Relaxed structures from a DFT study of these cases:
- MoO2Cl2 adsorbed on a full inhibitor layer of aniline (bound by aniline → C6H6N* + ½ H2; 2.0 per nm²) on bare Co(0001)
- the reaction MoO2Cl2 → MoO2Cl* + Cl* at a full inhibitor layer of aniline (bound by aniline → C6H6N* + ½ H2; 2.0 per nm²) on bare Co(0001)
- the reaction [C6H5N]H* + MoO2Cl2 → [C6H5N]MoO2Cl* + HCl at a full inhibitor layer of aniline (bound by aniline → C6H6N* + ½ H2; 2.0 per nm²) on bare Co(0001)
- MoO2Cl2 adsorbed on a full inhibitor layer of aniline (bound by aniline → C6H6N* + ½ H2; 2.0 per nm²), less one molecule per cell, on bare Co(0001)
- the reaction MoO2Cl2 → MoO2Cl* + Cl* at a full inhibitor layer of aniline (bound by aniline → C6H6N* + ½ H2; 2.0 per nm²), less one molecule per cell, on bare Co(0001)
- the reaction MoO2Cl2 → MoOCl2* + O* at a full inhibitor layer of aniline (bound by aniline → C6H6N* + ½ H2; 2.0 per nm²), less one molecule per cell, on bare Co(0001)
- the reaction [C6H5N]H* + MoO2Cl2 → [C6H5N]MoOCl2(OH)* at a full inhibitor layer of aniline (bound by aniline → C6H6N* + ½ H2; 2.0 per nm²), less one molecule per cell, on bare Co(0001)

They can include metastable forms and reference structures, such as a clean host or a free molecule. Learned potentials proposed many of the starting structures, and made any amorphous part.

A slab (C18Cl2Co112H18MoN3O2, net moment 198.5 μB), relaxed in r2SCAN+rVV10 with the first 56 atoms held:
156
Lattice="13.0347 0 0 -6.5174 11.2884 0 0 0 25" pbc="T T F"
Co 3.724 0.537 6
Co 10.242 0.537 6
Co -0.466 1.344 6
Co 6.052 1.344 6
Co 1.862 2.15 6
Co 8.38 2.15 6
Co 4.19 2.957 6
Co 10.707 2.957 6
Co 0 3.763 6
Co 6.517 3.763 6
Co 2.328 4.569 6
Co 8.845 4.569 6
Co -1.862 5.375 6
Co 4.655 5.375 6
Co 0.465 6.182 6
Co 6.983 6.182 6
Co -3.724 6.988 6
Co 2.793 6.988 6
Co -1.397 7.794 6
Co 5.121 7.794 6
Co 0.931 8.601 6
Co 7.448 8.601 6
Co -3.259 9.407 6
Co 3.259 9.407 6
Co -0.931 10.213 6
Co 5.586 10.213 6
Co -5.121 11.02 6
Co 1.397 11.02 6
Co 5.121 0.269 8.001
Co 11.638 0.269 8.001
Co 0.931 1.075 8.001
Co 7.448 1.075 8.001
Co 3.259 1.881 8.001
Co 9.776 1.881 8.001
Co -0.931 2.688 8.001
Co 5.586 2.688 8.001
Co 1.397 3.494 8.001
Co 7.914 3.494 8.001
Co 3.724 4.3 8.001
Co 10.242 4.3 8.001
Co -0.465 5.107 8.001
Co 6.052 5.107 8.001
Co 1.862 5.913 8.001
Co 8.38 5.913 8.001
Co -2.328 6.719 8.001
Co 4.19 6.719 8.001
Co 0 7.526 8.001
Co 6.517 7.526 8.001
Co -4.19 8.332 8.001
Co 2.328 8.332 8.001
Co -1.862 9.138 8.001
Co 4.655 9.138 8.001
Co 0.466 9.945 8.001
Co 6.983 9.945 8.001
Co -3.724 10.751 8.001
Co 2.793 10.751 8.001
Co 3.729 0.545 10.05
Co -0.462 1.353 10.032
Co 0.024 3.771 10.044
Co 6.49 3.758 10.031
Co 8.875 4.59 10.045
Co -1.857 5.367 10.033
Co 2.798 7.011 10.045
Co 5.128 7.805 10.044
Co -3.26 9.391 10.045
Co -5.137 11.018 10.038
Co 1.379 11.026 10.027
Co 10.256 0.587 10.078
Co 6.05 1.358 10.079
Co 8.418 2.138 10.085
Co 1.875 2.156 10.059
Co 4.185 2.961 10.068
Co 10.693 2.969 10.081
Co 2.329 4.57 10.067
Co 4.647 5.375 10.057
Co 0.459 6.218 10.052
Co 6.997 6.18 10.051
Co -3.743 7.011 10.066
Co -1.368 7.798 10.054
Co 0.943 8.606 10.128
Co 7.465 8.626 10.082
Co 3.257 9.394 10.072
Co -0.922 10.232 10.066
Co 5.601 10.218 10.089
Co -0.919 2.688 11.931
Co 7.877 3.554 11.872
Co -0.444 5.083 11.947
Co 1.862 5.926 11.927
Co -2.336 6.71 11.904
Co 6.516 7.54 11.943
Co -3.74 10.74 11.914
Co 2.799 10.793 11.926
Co 5.117 0.286 12.037
Co 11.605 0.295 12.035
Co 0.905 1.096 11.952
Co 3.293 1.876 12.028
Co 6.029 5.135 11.97
Co 8.374 5.912 12.044
Co 4.225 6.722 11.965
Co -1.847 9.147 11.952
Co 4.682 9.151 12.024
Co 7.439 1.149 12.055
Co 5.59 2.698 12.053
Co 1.434 3.431 12.06
Co 3.735 4.262 12.059
Co 10.301 4.355 12.074
Co -0.063 7.539 12.139
Co -4.164 8.302 12.115
Co 2.332 8.287 12.108
Co 0.45 9.964 12.054
Co 7.001 9.965 12.094
Co 9.814 2.013 12.377
O 1.522 11.057 13.371
O 4.204 10.24 13.525
N 3.916 0.798 13.598
N 2.431 4.236 13.62
N 6.608 2.225 13.712
C 7.387 4.504 13.779
C 7.684 3.098 13.868
C 1.934 5.539 13.883
C 0.518 5.803 13.881
C 2.804 6.682 13.924
C -3.049 9.676 13.893
C -3.509 11.036 13.88
C -4.93 11.243 13.912
H 6.335 4.762 13.995
H -0.135 4.93 14.033
C 8.383 5.505 14.043
H 1.217 0.971 14.096
C 10.097 3.696 14.11
C 9.757 5.083 14.06
H 3.869 6.494 14.104
C -3.935 8.581 14.148
H -1.974 9.529 14.063
C 9.055 2.661 14.202
C -0.005 7.11 14.176
C 2.292 7.994 14.186
C 0.888 8.207 14.244
C 7.695 8.828 14.161
C -5.834 10.159 14.151
Mo 9.751 0.346 14.268
H 6.64 1.421 14.337
H 4.301 1.302 14.394
H 2.651 3.674 14.437
H -2.536 5.785 14.43
H 7.014 8.044 14.481
H 6.215 10.375 14.538
H 11.049 3.43 14.555
H 8.082 6.369 14.616
H -1.004 7.209 14.583
H -3.527 7.681 14.586
H 2.957 8.747 14.585
H 0.54 9.168 14.604
H 9.094 2.129 15.185
Cl 11.616 1.143 15.553
Cl 2.022 11.217 16.282

A slab (C18Co112H18N3, net moment 198.9 μB), relaxed in r2SCAN+rVV10 with the first 56 atoms held:
151
Lattice="13.0347 0 0 -6.5174 11.2884 0 0 0 22.5" pbc="T T F"
Co 3.724 0.537 6
Co 10.242 0.537 6
Co -0.466 1.344 6
Co 6.052 1.344 6
Co 1.862 2.15 6
Co 8.38 2.15 6
Co 4.19 2.957 6
Co 10.707 2.957 6
Co 0 3.763 6
Co 6.517 3.763 6
Co 2.328 4.569 6
Co 8.845 4.569 6
Co -1.862 5.375 6
Co 4.655 5.375 6
Co 0.465 6.182 6
Co 6.983 6.182 6
Co -3.724 6.988 6
Co 2.793 6.988 6
Co -1.397 7.794 6
Co 5.121 7.794 6
Co 0.931 8.601 6
Co 7.448 8.601 6
Co -3.259 9.407 6
Co 3.259 9.407 6
Co -0.931 10.213 6
Co 5.586 10.213 6
Co -5.121 11.02 6
Co 1.397 11.02 6
Co 5.121 0.269 8.001
Co 11.638 0.269 8.001
Co 0.931 1.075 8.001
Co 7.448 1.075 8.001
Co 3.259 1.881 8.001
Co 9.776 1.881 8.001
Co -0.931 2.688 8.001
Co 5.586 2.688 8.001
Co 1.397 3.494 8.001
Co 7.914 3.494 8.001
Co 3.724 4.3 8.001
Co 10.242 4.3 8.001
Co -0.465 5.107 8.001
Co 6.052 5.107 8.001
Co 1.862 5.913 8.001
Co 8.38 5.913 8.001
Co -2.328 6.719 8.001
Co 4.19 6.719 8.001
Co 0 7.526 8.001
Co 6.517 7.526 8.001
Co -4.19 8.332 8.001
Co 2.328 8.332 8.001
Co -1.862 9.138 8.001
Co 4.655 9.138 8.001
Co 0.466 9.945 8.001
Co 6.983 9.945 8.001
Co -3.724 10.751 8.001
Co 2.793 10.751 8.001
Co 10.242 0.571 10.045
Co -0.461 1.363 10.035
Co 6.5 3.756 10.037
Co -1.857 5.36 10.044
Co 5.138 7.798 10.043
Co -3.262 9.382 10.048
Co 1.383 11.03 10.029
Co 3.723 0.538 10.062
Co 6.037 1.356 10.085
Co 8.402 2.135 10.071
Co 1.874 2.159 10.075
Co 4.184 2.958 10.084
Co 10.702 2.964 10.076
Co 0.03 3.774 10.057
Co 2.333 4.574 10.072
Co 8.881 4.576 10.071
Co 4.648 5.38 10.07
Co 0.468 6.212 10.051
Co 7.004 6.182 10.059
Co -3.745 7.003 10.071
Co 2.807 7.028 10.061
Co -1.366 7.798 10.057
Co 0.95 8.586 10.094
Co 7.466 8.632 10.107
Co 3.247 9.414 10.053
Co -0.935 10.229 10.06
Co 5.606 10.221 10.052
Co -5.139 11.017 10.051
Co 11.593 0.294 11.933
Co -0.895 2.699 11.946
Co 7.879 3.522 11.901
Co 1.882 5.957 11.929
Co -2.332 6.707 11.904
Co 4.652 9.181 11.927
Co -3.76 10.721 11.922
Co 2.788 10.8 11.926
Co 0.9 1.098 11.971
Co 7.43 1.067 12.027
Co 3.289 1.862 12.04
Co -0.435 5.098 11.956
Co 6.045 5.118 11.963
Co 4.238 6.741 11.987
Co 6.518 7.525 11.968
Co -1.853 9.136 11.958
Co 0.471 9.963 11.954
Co 5.133 0.261 12.077
Co 9.781 1.948 12.145
Co 5.598 2.692 12.064
Co 1.443 3.447 12.098
Co 3.75 4.269 12.065
Co 10.323 4.333 12.103
Co 8.387 5.88 12.076
Co -0.038 7.54 12.117
Co -4.17 8.284 12.127
Co 2.37 8.393 12.14
Co 6.927 9.966 12.142
N 3.872 0.757 13.616
N 2.429 4.329 13.631
N 6.645 2.021 13.668
C 7.748 2.878 13.88
C 7.503 4.29 13.881
C 1.979 5.651 13.894
C 0.57 5.951 13.879
C 2.885 6.77 13.923
C -3.09 9.635 13.889
C -3.556 10.994 13.89
C -4.981 11.199 13.92
H 1.182 0.935 14.097
C 9.094 2.379 14.093
C 10.17 3.327 14.15
H 6.475 4.598 14.103
C 9.918 4.739 14.131
H -0.102 5.1 14.059
C 8.564 5.24 14.081
H 3.946 6.549 14.103
C 0.08 7.282 14.14
H -2.014 9.495 14.061
C 2.419 8.108 14.174
C 1.015 8.364 14.16
C -3.973 8.535 14.152
C 7.654 8.775 14.172
C 7.148 10.111 14.176
H 4.21 1.286 14.417
H 6.478 1.34 14.403
H 2.781 3.817 14.436
H 9.219 1.4 14.547
H 11.134 2.986 14.514
H -2.352 5.392 14.541
H 6.989 7.975 14.488
H 0.668 9.344 14.476
H 8.319 6.14 14.634
H -0.903 7.411 14.578
H -3.56 7.634 14.582
H 3.098 8.845 14.583
H 6.167 10.317 14.586

A slab (C18Co112H18N3, net moment 199.9 μB), relaxed in r2SCAN+rVV10 with the first 56 atoms held:
151
Lattice="13.0347 0 0 -6.5174 11.2884 0 0 0 22.5" pbc="T T F"
Co 3.724 0.537 6
Co 10.242 0.537 6
Co -0.466 1.344 6
Co 6.052 1.344 6
Co 1.862 2.15 6
Co 8.38 2.15 6
Co 4.19 2.957 6
Co 10.707 2.957 6
Co 0 3.763 6
Co 6.517 3.763 6
Co 2.328 4.569 6
Co 8.845 4.569 6
Co -1.862 5.375 6
Co 4.655 5.375 6
Co 0.465 6.182 6
Co 6.983 6.182 6
Co -3.724 6.988 6
Co 2.793 6.988 6
Co -1.397 7.794 6
Co 5.121 7.794 6
Co 0.931 8.601 6
Co 7.448 8.601 6
Co -3.259 9.407 6
Co 3.259 9.407 6
Co -0.931 10.213 6
Co 5.586 10.213 6
Co -5.121 11.02 6
Co 1.397 11.02 6
Co 5.121 0.269 8.001
Co 11.638 0.269 8.001
Co 0.931 1.075 8.001
Co 7.448 1.075 8.001
Co 3.259 1.881 8.001
Co 9.776 1.881 8.001
Co -0.931 2.688 8.001
Co 5.586 2.688 8.001
Co 1.397 3.494 8.001
Co 7.914 3.494 8.001
Co 3.724 4.3 8.001
Co 10.242 4.3 8.001
Co -0.465 5.107 8.001
Co 6.052 5.107 8.001
Co 1.862 5.913 8.001
Co 8.38 5.913 8.001
Co -2.328 6.719 8.001
Co 4.19 6.719 8.001
Co 0 7.526 8.001
Co 6.517 7.526 8.001
Co -4.19 8.332 8.001
Co 2.328 8.332 8.001
Co -1.862 9.138 8.001
Co 4.655 9.138 8.001
Co 0.466 9.945 8.001
Co 6.983 9.945 8.001
Co -3.724 10.751 8.001
Co 2.793 10.751 8.001
Co -0.452 1.35 10.038
Co 8.388 2.173 10.047
Co 10.718 2.951 10.028
Co 4.658 5.37 10.033
Co 2.803 7.002 10.025
Co -3.258 9.404 10.044
Co 3.257 9.411 10.043
Co 5.592 10.23 10.04
Co -5.105 11.024 10.039
Co 1.407 11.028 10.026
Co 3.733 0.543 10.108
Co 10.247 0.54 10.05
Co 6.035 1.354 10.082
Co 1.886 2.162 10.059
Co 4.193 2.969 10.123
Co 0.027 3.786 10.075
Co 6.516 3.759 10.084
Co 2.348 4.59 10.094
Co 8.834 4.59 10.069
Co -1.83 5.366 10.054
Co 0.448 6.193 10.126
Co 7.015 6.207 10.12
Co -3.703 6.975 10.065
Co -1.371 7.807 10.056
Co 5.153 7.807 10.054
Co 0.92 8.599 10.066
Co 7.448 8.595 10.068
Co -0.935 10.241 10.058
Co 7.488 1.043 11.925
Co 0.922 1.07 11.939
Co 10.244 4.266 11.923
Co -2.268 6.703 11.937
Co 4.201 6.755 11.91
Co -1.867 9.144 11.948
Co 6.962 9.956 11.948
Co 11.634 0.271 11.978
Co 9.801 1.876 11.959
Co -0.916 2.671 11.951
Co 1.456 3.448 12.021
Co 7.926 3.449 12.036
Co 5.992 5.147 11.951
Co 1.891 5.992 11.971
Co -4.194 8.294 11.961
Co 2.318 8.362 11.969
Co 4.635 9.186 11.95
Co 0.456 9.988 11.95
Co -3.777 10.689 11.987
Co 2.801 10.761 11.977
Co 5.139 0.265 12.105
Co 3.297 1.847 12.082
Co 5.659 2.667 12.089
Co 3.733 4.272 12.148
Co -0.494 5.061 12.129
Co 8.459 5.901 12.133
Co -0.006 7.61 12.147
Co 6.492 7.583 12.136
N 4.131 1.035 13.703
N 6.707 3.224 13.748
N 2.463 4.03 13.729
C 6.855 4.604 13.938
C 1.512 5.044 13.934
C 5.684 5.422 14.001
C 1.943 6.404 14.016
C 0.109 4.731 14.132
C 8.162 5.211 14.126
C 5.827 6.86 14.104
C 0.96 7.464 14.123
H 4.837 1.59 14.186
C -0.841 5.775 14.196
C 8.284 6.62 14.196
C -0.423 7.157 14.184
C 7.109 7.457 14.172
H 7.363 2.669 14.294
H 4.766 4.947 14.335
H 1.545 0.892 14.364
H 2.38 3.234 14.356
H 2.954 6.592 14.357
H -0.153 3.73 14.461
H 8.969 4.571 14.469
H 4.977 7.439 14.452
H -1.116 7.906 14.549
H 1.298 8.436 14.469
H 7.204 8.47 14.541
C 3.536 0.121 14.61
H -1.84 5.547 14.554
H -3.832 7.06 14.569
C 2.155 0.13 14.842
H -1.127 10.465 15.122
C -2.196 10.481 15.312
C -4.941 10.516 15.731
H -6.013 10.549 15.895
C -2.776 9.589 16.201
C -4.155 9.594 16.409
H -2.15 8.887 16.742
H -4.605 8.893 17.101

A slab (C18Cl2Co112H18MoN3O2, net moment 199.2 μB), relaxed in r2SCAN+rVV10 with the first 56 atoms held:
156
Lattice="13.0347 0 0 -6.5174 11.2884 0 0 0 25" pbc="T T F"
Co 3.724 0.537 6
Co 10.242 0.537 6
Co -0.466 1.344 6
Co 6.052 1.344 6
Co 1.862 2.15 6
Co 8.38 2.15 6
Co 4.19 2.957 6
Co 10.707 2.957 6
Co 0 3.763 6
Co 6.517 3.763 6
Co 2.328 4.569 6
Co 8.845 4.569 6
Co -1.862 5.375 6
Co 4.655 5.375 6
Co 0.465 6.182 6
Co 6.983 6.182 6
Co -3.724 6.988 6
Co 2.793 6.988 6
Co -1.397 7.794 6
Co 5.121 7.794 6
Co 0.931 8.601 6
Co 7.448 8.601 6
Co -3.259 9.407 6
Co 3.259 9.407 6
Co -0.931 10.213 6
Co 5.586 10.213 6
Co -5.121 11.02 6
Co 1.397 11.02 6
Co 5.121 0.269 8.001
Co 11.638 0.269 8.001
Co 0.931 1.075 8.001
Co 7.448 1.075 8.001
Co 3.259 1.881 8.001
Co 9.776 1.881 8.001
Co -0.931 2.688 8.001
Co 5.586 2.688 8.001
Co 1.397 3.494 8.001
Co 7.914 3.494 8.001
Co 3.724 4.3 8.001
Co 10.242 4.3 8.001
Co -0.465 5.107 8.001
Co 6.052 5.107 8.001
Co 1.862 5.913 8.001
Co 8.38 5.913 8.001
Co -2.328 6.719 8.001
Co 4.19 6.719 8.001
Co 0 7.526 8.001
Co 6.517 7.526 8.001
Co -4.19 8.332 8.001
Co 2.328 8.332 8.001
Co -1.862 9.138 8.001
Co 4.655 9.138 8.001
Co 0.466 9.945 8.001
Co 6.983 9.945 8.001
Co -3.724 10.751 8.001
Co 2.793 10.751 8.001
Co 3.733 0.535 10.045
Co 1.882 2.158 10.037
Co 8.358 2.163 9.987
Co 10.746 2.961 10.041
Co -1.851 5.38 10.029
Co 5.128 7.806 10.042
Co -3.256 9.382 10.048
Co -5.134 11.015 10.035
Co 10.223 0.536 10.072
Co -0.477 1.367 10.053
Co 6.038 1.358 10.075
Co 4.194 2.968 10.05
Co 0.016 3.751 10.084
Co 6.502 3.767 10.074
Co 2.336 4.578 10.058
Co 8.854 4.575 10.062
Co 4.662 5.383 10.057
Co 0.462 6.205 10.064
Co 7.013 6.189 10.063
Co -3.74 6.996 10.09
Co 2.804 7.015 10.056
Co -1.367 7.799 10.064
Co 0.941 8.585 10.117
Co 7.479 8.626 10.088
Co 3.228 9.424 10.116
Co -0.918 10.223 10.055
Co 5.616 10.212 10.052
Co 1.402 11.031 10.078
Co 0.936 1.09 11.922
Co 9.719 1.985 11.909
Co 10.288 4.309 11.944
Co 1.859 5.915 11.935
Co -2.332 6.703 11.929
Co 6.523 7.554 11.94
Co -3.733 10.741 11.915
Co 11.632 0.248 11.957
Co 5.132 0.298 12.035
Co 7.463 1.099 11.987
Co 3.317 1.878 11.993
Co 5.603 2.717 12.049
Co 1.479 3.426 12.038
Co 7.931 3.513 11.972
Co 3.768 4.274 12.038
Co -0.456 5.073 11.967
Co 6.063 5.162 11.979
Co 4.221 6.727 11.975
Co -1.849 9.146 11.955
Co 4.656 9.147 11.952
Co 0.451 9.966 11.998
Co -0.898 2.678 12.119
Co 8.417 5.883 12.111
Co -4.162 8.305 12.134
Co 2.328 8.296 12.124
Co 6.984 9.959 12.107
Co -0.063 7.538 12.157
Co 2.839 10.756 12.199
N 3.943 0.849 13.594
N 2.516 4.194 13.605
O 4.299 10.989 13.625
C 7.397 4.695 13.743
N 6.464 2.514 13.784
H 6.328 5.029 13.837
C 1.598 0.034 13.896
C 1.968 5.473 13.882
C 0.544 5.648 13.894
C 2.786 6.659 13.92
C -3.047 9.741 13.896
C -3.497 11.101 13.871
H -0.066 4.743 14.035
Cl 1.247 11.076 14.008
H 1.245 1.061 14.059
Mo 10.569 1.514 14.069
O -0.96 2.441 14.108
C 7.538 3.285 14.096
H 3.86 6.517 14.096
H -1.974 9.584 14.068
C 8.374 5.622 14.23
C -0.038 6.921 14.202
C 2.213 7.945 14.209
C -3.943 8.659 14.17
C 7.689 8.921 14.202
C -5.834 10.252 14.163
H 6.478 1.633 14.291
C 0.793 8.05 14.309
H 4.271 1.393 14.389
H 2.723 3.616 14.415
H 8.013 6.61 14.456
H 7.003 8.156 14.55
H 6.207 10.472 14.532
H -1.058 6.96 14.564
H -3.534 7.766 14.615
H 2.834 8.732 14.622
H 0.37 8.963 14.695
C 8.648 2.85 14.925
C 9.494 5.151 14.975
C 9.57 3.841 15.38
H -2.836 5.869 15.378
H 8.44 2.025 15.599
H 10.324 3.546 16.102
Cl 10.428 0.77 16.363

A slab (C18Co112H18N3, net moment 199.9 μB), relaxed in r2SCAN+rVV10 with the first 56 atoms held:
151
Lattice="13.0347 0 0 -6.5174 11.2884 0 0 0 22.5" pbc="T T F"
Co 3.724 0.537 6
Co 10.242 0.537 6
Co -0.466 1.344 6
Co 6.052 1.344 6
Co 1.862 2.15 6
Co 8.38 2.15 6
Co 4.19 2.957 6
Co 10.707 2.957 6
Co 0 3.763 6
Co 6.517 3.763 6
Co 2.328 4.569 6
Co 8.845 4.569 6
Co -1.862 5.375 6
Co 4.655 5.375 6
Co 0.465 6.182 6
Co 6.983 6.182 6
Co -3.724 6.988 6
Co 2.793 6.988 6
Co -1.397 7.794 6
Co 5.121 7.794 6
Co 0.931 8.601 6
Co 7.448 8.601 6
Co -3.259 9.407 6
Co 3.259 9.407 6
Co -0.931 10.213 6
Co 5.586 10.213 6
Co -5.121 11.02 6
Co 1.397 11.02 6
Co 5.121 0.269 8.001
Co 11.638 0.269 8.001
Co 0.931 1.075 8.001
Co 7.448 1.075 8.001
Co 3.259 1.881 8.001
Co 9.776 1.881 8.001
Co -0.931 2.688 8.001
Co 5.586 2.688 8.001
Co 1.397 3.494 8.001
Co 7.914 3.494 8.001
Co 3.724 4.3 8.001
Co 10.242 4.3 8.001
Co -0.465 5.107 8.001
Co 6.052 5.107 8.001
Co 1.862 5.913 8.001
Co 8.38 5.913 8.001
Co -2.328 6.719 8.001
Co 4.19 6.719 8.001
Co 0 7.526 8.001
Co 6.517 7.526 8.001
Co -4.19 8.332 8.001
Co 2.328 8.332 8.001
Co -1.862 9.138 8.001
Co 4.655 9.138 8.001
Co 0.466 9.945 8.001
Co 6.983 9.945 8.001
Co -3.724 10.751 8.001
Co 2.793 10.751 8.001
Co -0.452 1.35 10.038
Co 8.386 2.172 10.046
Co 10.716 2.951 10.029
Co 4.659 5.371 10.033
Co 2.8 7.002 10.024
Co -3.259 9.403 10.044
Co 3.258 9.412 10.042
Co 5.592 10.23 10.04
Co -5.106 11.024 10.04
Co 1.405 11.028 10.025
Co 3.732 0.543 10.107
Co 10.247 0.54 10.051
Co 6.034 1.354 10.084
Co 1.884 2.163 10.06
Co 4.194 2.97 10.121
Co 0.025 3.786 10.074
Co 6.514 3.759 10.083
Co 2.347 4.59 10.096
Co 8.832 4.59 10.067
Co -1.832 5.365 10.053
Co 0.445 6.192 10.128
Co 7.015 6.207 10.121
Co -3.704 6.975 10.065
Co -1.371 7.808 10.057
Co 5.153 7.808 10.053
Co 0.919 8.599 10.064
Co 7.446 8.595 10.067
Co -0.936 10.241 10.059
Co 7.485 1.042 11.926
Co 0.924 1.068 11.943
Co 10.243 4.266 11.923
Co -2.269 6.703 11.936
Co 4.199 6.755 11.908
Co -1.869 9.141 11.948
Co 6.963 9.955 11.948
Co 11.634 0.271 11.979
Co 9.797 1.875 11.959
Co -0.919 2.671 11.95
Co 7.924 3.45 12.034
Co 1.455 3.452 12.023
Co 5.991 5.147 11.953
Co 1.889 5.995 11.973
Co -4.197 8.296 11.961
Co 2.319 8.362 11.964
Co 4.636 9.185 11.952
Co 0.455 9.987 11.951
Co -3.776 10.689 11.986
Co 2.798 10.76 11.979
Co 5.136 0.261 12.107
Co 3.297 1.851 12.077
Co 5.656 2.666 12.093
Co 3.731 4.273 12.141
Co -0.498 5.059 12.134
Co 8.46 5.901 12.133
Co -0.004 7.609 12.147
Co 6.49 7.581 12.137
N 4.112 1.026 13.7
N 6.7 3.222 13.749
N 2.467 4.028 13.728
C 6.855 4.601 13.938
C 1.513 5.039 13.935
C 5.691 5.428 14.004
C 1.941 6.4 14.021
C 0.111 4.721 14.13
C 8.167 5.198 14.123
C 5.844 6.865 14.109
C 0.957 7.458 14.129
H 4.826 1.563 14.19
C -0.843 5.764 14.196
C 8.299 6.606 14.193
C -0.425 7.148 14.186
C 7.13 7.453 14.171
H 1.517 0.954 14.326
H 7.357 2.665 14.29
H 4.77 4.96 14.338
H 2.392 3.234 14.359
H 2.953 6.591 14.359
H -0.148 3.721 14.46
H 8.971 4.553 14.463
H 4.999 7.45 14.46
H 1.292 8.431 14.472
H 7.235 8.466 14.536
C 3.484 0.129 14.601
H -1.84 5.535 14.557
H -3.813 7.04 14.565
H -1.121 7.895 14.551
C 2.101 0.181 14.82
H -1.213 10.419 15.131
C -2.284 10.464 15.308
C -5.031 10.59 15.708
H -6.104 10.654 15.855
C -2.899 9.597 16.198
C -4.278 9.652 16.4
H -2.301 8.873 16.741
H -4.755 8.971 17.094

A slab (C18Cl2Co112H18MoN3O2, net moment 198.6 μB), relaxed in r2SCAN+rVV10 with the first 56 atoms held:
156
Lattice="13.0347 0 0 -6.5174 11.2884 0 0 0 25" pbc="T T F"
Co 3.724 0.537 6
Co 10.242 0.537 6
Co -0.466 1.344 6
Co 6.052 1.344 6
Co 1.862 2.15 6
Co 8.38 2.15 6
Co 4.19 2.957 6
Co 10.707 2.957 6
Co 0 3.763 6
Co 6.517 3.763 6
Co 2.328 4.569 6
Co 8.845 4.569 6
Co -1.862 5.375 6
Co 4.655 5.375 6
Co 0.465 6.182 6
Co 6.983 6.182 6
Co -3.724 6.988 6
Co 2.793 6.988 6
Co -1.397 7.794 6
Co 5.121 7.794 6
Co 0.931 8.601 6
Co 7.448 8.601 6
Co -3.259 9.407 6
Co 3.259 9.407 6
Co -0.931 10.213 6
Co 5.586 10.213 6
Co -5.121 11.02 6
Co 1.397 11.02 6
Co 5.121 0.269 8.001
Co 11.638 0.269 8.001
Co 0.931 1.075 8.001
Co 7.448 1.075 8.001
Co 3.259 1.881 8.001
Co 9.776 1.881 8.001
Co -0.931 2.688 8.001
Co 5.586 2.688 8.001
Co 1.397 3.494 8.001
Co 7.914 3.494 8.001
Co 3.724 4.3 8.001
Co 10.242 4.3 8.001
Co -0.465 5.107 8.001
Co 6.052 5.107 8.001
Co 1.862 5.913 8.001
Co 8.38 5.913 8.001
Co -2.328 6.719 8.001
Co 4.19 6.719 8.001
Co 0 7.526 8.001
Co 6.517 7.526 8.001
Co -4.19 8.332 8.001
Co 2.328 8.332 8.001
Co -1.862 9.138 8.001
Co 4.655 9.138 8.001
Co 0.466 9.945 8.001
Co 6.983 9.945 8.001
Co -3.724 10.751 8.001
Co 2.793 10.751 8.001
Co -0.462 1.352 10.032
Co 0.024 3.77 10.044
Co 6.49 3.757 10.03
Co 8.876 4.59 10.046
Co -1.856 5.366 10.033
Co 2.799 7.011 10.045
Co 5.129 7.805 10.044
Co -3.26 9.391 10.045
Co -5.136 11.018 10.037
Co 1.38 11.026 10.026
Co 3.728 0.545 10.051
Co 10.257 0.586 10.083
Co 6.051 1.357 10.079
Co 8.419 2.139 10.084
Co 1.875 2.156 10.059
Co 4.185 2.96 10.069
Co 10.693 2.968 10.08
Co 2.329 4.569 10.066
Co 4.647 5.375 10.057
Co 0.46 6.217 10.052
Co 6.997 6.18 10.051
Co -3.742 7.011 10.065
Co -1.368 7.798 10.054
Co 0.944 8.606 10.127
Co 7.466 8.626 10.082
Co 3.256 9.394 10.07
Co -0.922 10.231 10.064
Co 5.602 10.219 10.088
Co -0.92 2.686 11.931
Co 7.877 3.554 11.871
Co -0.444 5.083 11.947
Co 1.862 5.926 11.927
Co -2.335 6.71 11.904
Co 6.517 7.54 11.943
Co -3.74 10.74 11.915
Co 2.799 10.79 11.931
Co 5.116 0.286 12.035
Co 11.605 0.292 12.045
Co 0.904 1.095 11.952
Co 3.295 1.877 12.032
Co 6.029 5.136 11.969
Co 8.373 5.912 12.044
Co 4.226 6.723 11.964
Co -1.847 9.146 11.951
Co 4.682 9.151 12.019
Co 0.449 9.964 12.049
Co 7.442 1.148 12.051
Co 5.591 2.699 12.054
Co 1.434 3.43 12.061
Co 3.735 4.263 12.058
Co 10.301 4.356 12.073
Co -0.062 7.539 12.138
Co -4.163 8.302 12.116
Co 2.333 8.287 12.108
Co 7.002 9.964 12.093
Co 9.814 2.014 12.376
O 1.512 11.053 13.368
O 4.195 10.254 13.51
N 3.918 0.8 13.601
N 2.431 4.236 13.619
N 6.608 2.231 13.713
C 7.39 4.509 13.779
C 7.684 3.103 13.867
C 1.935 5.54 13.883
C 0.52 5.805 13.879
C 2.807 6.682 13.926
C -3.047 9.676 13.895
C -3.507 11.036 13.881
C -4.928 11.243 13.91
H 6.339 4.769 13.996
H -0.134 4.933 14.031
C 8.388 5.508 14.043
H 1.22 0.972 14.095
C 10.1 3.696 14.108
C 9.761 5.084 14.06
H 3.872 6.493 14.105
C -3.934 8.581 14.15
H -1.972 9.527 14.063
C -5.833 10.16 14.149
C 9.056 2.663 14.201
C -0.002 7.113 14.176
C 2.296 7.995 14.187
C 0.893 8.208 14.246
C 7.696 8.828 14.161
Mo 9.734 0.354 14.269
H 6.647 1.423 14.333
H 4.33 1.279 14.399
H 2.663 3.678 14.435
H -2.531 5.784 14.43
H 7.015 8.044 14.481
H 6.216 10.376 14.535
H 11.051 3.428 14.553
H 8.089 6.372 14.617
H -1.001 7.211 14.582
H -3.526 7.682 14.587
H 2.962 8.747 14.586
H 0.545 9.17 14.604
H 9.092 2.136 15.187
Cl 11.596 1.127 15.572
Cl 1.973 11.242 16.27
